Relaxed surfaces of NaBiSe2 (R-3m)

Miller indices refer to the conventional cell with roughly a = 4.2 Å, c = 20.5 Å. A slab's termination, or an adsorbate's site, needn't be the most stable one. Unless it was free, the lattice is the bulk crystal's, which may come from another functional.

A (10-14) slab (5 Bi, 5 Na and 10 Se atoms), relaxed in r2SCAN+rVV10:
20
Lattice="4.1775 0 0 0 8.4877 0 0 0 26.7855" pbc="T T F"
Se 0 4.508 7.433
Se 0 0.189 7.511
Na 2.089 2.326 7.454
Bi 2.089 6.448 7.569
Bi 0 0.217 10.316
Se 2.089 6.537 10.297
Se 2.089 2.226 10.445
Na 0 4.379 10.382
Se 0 0.103 13.392
Bi 2.089 2.188 13.393
Se 0 4.273 13.393
Na 2.089 6.432 13.393
Se 2.089 2.149 16.34
Na 0 8.485 16.404
Bi 0 4.158 16.469
Se 2.089 6.326 16.489
Bi 2.089 6.415 19.216
Na 2.089 2.05 19.331
Se 0 4.186 19.275
Se 0 8.355 19.352

A (10-17) slab (14 Bi, 14 Na and 28 Se atoms), relaxed in r2SCAN+rVV10:
56
Lattice="8.3549 0 0 -2.0887 10.9559 0 0 0 30.9629" pbc="T T F"
Na 6.265 10.676 7.577
Se 0 8.876 8.031
Se 4.178 8.872 8.033
Bi 2.083 6.717 8.725
Bi 6.264 6.9 8.693
Se 0.018 4.86 9.093
Se 4.16 4.88 9.116
Na 2.105 2.921 9.814
Na 6.248 2.935 9.817
Se -0.007 0.792 10.242
Se 4.183 0.778 10.306
Bi 0.013 9.732 10.695
Bi 4.165 9.736 10.696
Se 2.08 7.655 11.307
Se 6.272 7.657 11.318
Na -0.005 5.527 11.974
Na 4.181 5.537 11.989
Se 2.084 3.485 12.676
Se 6.27 3.484 12.673
Bi 4.177 1.441 13.162
Bi 0.001 1.47 13.233
Se 0 10.414 13.691
Se 4.177 10.414 13.692
Na 2.093 8.386 14.372
Na 6.262 8.39 14.374
Se -0.001 6.31 14.946
Se 4.178 6.28 14.91
Bi 2.117 4.277 15.48
Bi 6.238 4.279 15.482
Se 0.001 2.246 16.017
Se 4.177 2.276 16.053
Na 2.093 0.167 16.589
Na 6.262 0.17 16.591
Se 2.089 9.098 17.271
Se 6.267 9.098 17.272
Bi -0.001 7.086 17.73
Bi 4.177 7.116 17.801
Se 2.085 5.073 18.29
Se 6.271 5.072 18.287
Na 0.005 3.03 18.989
Na 4.173 3.02 18.974
Se 2.083 0.9 19.645
Se 6.274 0.902 19.656
Bi 2.102 9.776 20.266
Bi 6.253 9.781 20.268
Se 0.007 7.765 20.721
Se 4.172 7.778 20.657
Na 2.107 5.622 21.146
Na 6.25 5.636 21.149
Se 4.194 3.676 21.847
Se -0.018 3.696 21.869
Bi 6.272 1.839 22.238
Bi 2.091 1.656 22.27
Se 2.088 10.64 22.93
Se 6.266 10.637 22.932
Na 0.001 8.837 23.386

A (21-34) slab (8 Bi, 8 Na and 16 Se atoms), relaxed in r2SCAN+rVV10:
32
Lattice="7.3885 0 0 2.3619 10.7972 0 0 0 24.1074" pbc="T T F"
Se 4.907 2.158 7.431
Se 2.497 7.593 7.475
Na 8.652 10.293 7.547
Bi 3.845 4.82 7.617
Se 1.34 0.497 8.708
Se 6.053 5.852 8.717
Na 7.295 3.12 8.778
Bi 4.551 8.673 8.818
Bi 3.759 1.528 9.884
Se 2.473 4.32 9.898
Na 8.563 7.045 9.977
Se 7.335 9.764 10.155
Na 0.041 0.078 11.34
Se 6.089 2.732 11.414
Bi 4.934 5.254 11.443
Se 3.665 8.147 11.396
Se 2.481 1.05 12.693
Se 7.267 6.433 12.711
Bi 5.997 9.326 12.665
Na 1.14 3.705 12.767
Se 3.597 4.816 13.952
Na 2.368 7.534 14.131
Bi 4.81 2.254 14.223
Se 8.459 10.26 14.209
Na 1.274 0.662 15.329
Bi 6.381 5.906 15.289
Se 7.23 3.285 15.399
Se 4.879 8.727 15.39
Bi 7.086 9.76 16.49
Na 2.279 4.287 16.561
Se 8.435 6.986 16.632
Se 3.663 1.625 16.676

A (10-11) slab (8 Bi, 8 Na and 16 Se atoms), relaxed in r2SCAN+rVV10:
32
Lattice="7.3885 0 0 2.3619 8.0141 0 0 0 29.0801" pbc="T T F"
Bi 5.273 4.992 7.652
Se 6.113 2.576 8.32
Se 7.347 6.464 8.352
Na 0.061 0.066 9.211
Na 8.539 3.934 9.306
Se 3.689 5.456 9.816
Se 2.498 1.442 10.132
Bi 4.832 2.798 10.928
Bi 6.095 7.015 10.936
Se 6.084 0.38 11.78
Se 7.276 4.408 11.942
Na 1.213 1.84 12.752
Na 2.355 5.822 12.809
Se 3.688 3.304 13.636
Se 4.836 7.248 13.607
Bi 6.074 4.742 14.45
Bi 4.857 0.747 14.63
Se 7.244 2.184 15.444
Se 8.457 6.254 15.473
Na 2.33 3.648 16.328
Na 3.55 7.681 16.271
Se 3.655 1.08 17.138
Se 4.848 5.108 17.3
Bi 7.198 6.487 18.144
Bi 6.099 2.69 18.152
Se 8.434 4.047 18.948
Se 7.242 0.032 19.264
Na 2.393 1.555 19.774
Na 3.482 5.422 19.869
Se 5.946 7.039 20.728
Se 4.818 2.912 20.76
Bi 5.659 0.496 21.428
